Relaxed crystal structures

TaOF3 (P212121), relaxed in r2SCAN+rVV10:
{"group": "P2_12_12_1", "cell": {"a": 3.832, "b": 6.987, "c": 10.851}, "sites": [["Ta", "4a", 0.0074, 0.4365, 0.0323], ["O", "4a", 0.0053, 0.1323, 0.9796], ["F", "4a", 0.009, 0.69, 0.0785], ["F", "4a", 0.0015, 0.4883, 0.8629], ["F", "4a", 0.0012, 0.3464, 0.1942]]}

PaOF3 (Pnma), relaxed in r2SCAN+rVV10:
{"group": "Pnma", "cell": {"a": 6.872, "b": 4.061, "c": 11.582}, "sites": [["Pa", "4c", 0.2275, 0.25, 0.0005], ["O", "4c", 0.4017, 0.25, 0.5205], ["F", "4c", 0.0604, 0.25, 0.4523], ["F", "4c", 0.2123, 0.25, 0.1746], ["F", "4c", 0.2327, 0.25, 0.8262]]}

PaOClF2 (Pnma), relaxed in r2SCAN+rVV10:
{"group": "Pnma", "cell": {"a": 8.875, "b": 3.984, "c": 10.872}, "sites": [["Pa", "4c", 0.1689, 0.25, 0.0535], ["O", "4c", 0.4306, 0.25, 0.5347], ["Cl", "4c", 0.116, 0.25, 0.6036], ["F", "4c", 0.0928, 0.25, 0.229], ["F", "4c", 0.2423, 0.25, 0.8771]]}

PaOBrF2 (Pnma), relaxed in r2SCAN+rVV10:
{"group": "Pnma", "cell": {"a": 4.527, "b": 4.063, "c": 18.646}, "sites": [["Pa", "4c", 0.0581, 0.25, 0.0826], ["O", "4c", 0.0445, 0.25, 0.9597], ["Br", "4c", 0.162, 0.25, 0.6726], ["F", "4c", 0.0384, 0.25, 0.447], ["F", "4c", 0.3349, 0.25, 0.3234]]}

PaOClF2 (Pnma), relaxed in r2SCAN+rVV10:
{"group": "Pnma", "cell": {"a": 4.491, "b": 4.011, "c": 17.807}, "sites": [["Pa", "4c", 0.0582, 0.25, 0.0872], ["O", "4c", 0.0524, 0.25, 0.9584], ["Cl", "4c", 0.1738, 0.25, 0.6713], ["F", "4c", 0.0401, 0.25, 0.4441], ["F", "4c", 0.333, 0.25, 0.3144]]}

B2O3 (P212121), relaxed in r2SCAN+rVV10:
{"group": "P2_12_12_1", "cell": {"a": 4.728, "b": 4.627, "c": 9.109}, "sites": [["B", "4a", 0.1208, 0.4667, 0.092], ["B", "4a", 0.1215, 0.0885, 0.8806], ["O", "4a", 0.1184, 0.3405, 0.9574], ["O", "4a", 0.373, 0.5501, 0.1543], ["O", "4a", 0.8721, 0.5397, 0.1603]]}

B2O3 (P212121), relaxed in r2SCAN:
{"group": "P2_12_12_1", "cell": {"a": 4.723, "b": 4.847, "c": 9.662}, "sites": [["B", "4a", 0.1205, 0.4251, 0.1022], ["B", "4a", 0.121, 0.145, 0.8746], ["O", "4a", 0.1184, 0.3627, 0.9645], ["O", "4a", 0.3724, 0.4732, 0.1689], ["O", "4a", 0.8716, 0.464, 0.1722]]}

HPO3 (P212121), relaxed in r2SCAN+rVV10:
{"group": "P2_12_12_1", "cell": {"a": 4.404, "b": 4.451, "c": 10.917}, "sites": [["P", "4a", 0.2365, 0.2392, 0.0878], ["O", "4a", 0.4948, 0.1064, 0.0008], ["O", "4a", 0.3822, 0.5009, 0.1552], ["O", "4a", 0.1048, -0.0146, 0.1561], ["H", "4a", 0.2614, 0.7023, 0.1611]]}

WO2F2 (P212121), relaxed in r2SCAN+rVV10:
{"group": "P2_12_12_1", "cell": {"a": 3.731, "b": 7.23, "c": 10.701}, "sites": [["W", "4a", 0.0689, 0.4496, 0.0377], ["O", "4a", 0.05, 0.1186, 0.9755], ["O", "4a", 0.074, 0.6715, 0.083], ["F", "4a", 0.0257, 0.473, 0.8657], ["F", "4a", 0.0258, 0.3319, 0.1902]]}

VO2(OH) (P212121), relaxed in r2SCAN+rVV10:
{"group": "P2_12_12_1", "cell": {"a": 3.55, "b": 4.225, "c": 14.256}, "sites": [["V", "4a", 0.1007, 0.1385, 0.0815], ["O", "4a", 0.1021, 0.7642, 0.0852], ["O", "4a", 0.098, 0.2523, 0.9454], ["O", "4a", 0.0832, 0.2288, 0.2028], ["H", "4a", 0.029, 0.4436, 0.2296]]}

SbBO3 (P212121), relaxed in r2SCAN+rVV10:
{"group": "P2_12_12_1", "cell": {"a": 5.243, "b": 4.151, "c": 11.864}, "sites": [["Sb", "4a", 0.1297, 0.3943, 0.1132], ["B", "4a", 0.1268, 0.3106, 0.8662], ["O", "4a", 0.1332, 0.1273, 0.9647], ["O", "4a", 0.3966, 0.106, 0.1787], ["O", "4a", 0.8582, 1.0998, 0.1796]]}

SiO(OH)F (P212121), relaxed in r2SCAN+rVV10:
{"group": "P2_12_12_1", "cell": {"a": 4.878, "b": 4.525, "c": 10.069}, "sites": [["Si", "4a", 0.7268, 0.1444, 0.0736], ["O", "4a", -0.0836, 0.2484, 0.9509], ["O", "4a", 0.8506, 0.2329, 0.217], ["F", "4a", 0.7224, 0.7945, 0.0782], ["H", "4a", 0.9318, 0.4285, 0.2309]]}

SiO(OH)F (P212121), relaxed in r2SCAN+rVV10:
{"group": "P2_12_12_1", "cell": {"a": 4.913, "b": 5.923, "c": 8.105}, "sites": [["Si", "4a", 0.0583, 0.3843, 0.9501], ["O", "4a", 0.3609, 0.2819, 0.9487], ["O", "4a", 0.0463, 0.6343, 0.0297], ["F", "4a", 0.9554, 0.3991, 0.7652], ["H", "4a", 0.2092, 0.7257, 0.0104]]}

VO2(OH) (Pnma), relaxed in r2SCAN+rVV10:
{"group": "Pnma", "cell": {"a": 4.237, "b": 3.55, "c": 14.42}, "sites": [["V", "4c", 0.1116, 0.25, 0.0805], ["O", "4c", 0.4848, 0.25, 0.0843], ["O", "4c", 0.9975, 0.25, 0.9461], ["O", "4c", 0.0214, 0.25, 0.2004], ["H", "4c", 0.8055, 0.25, 0.2293]]}
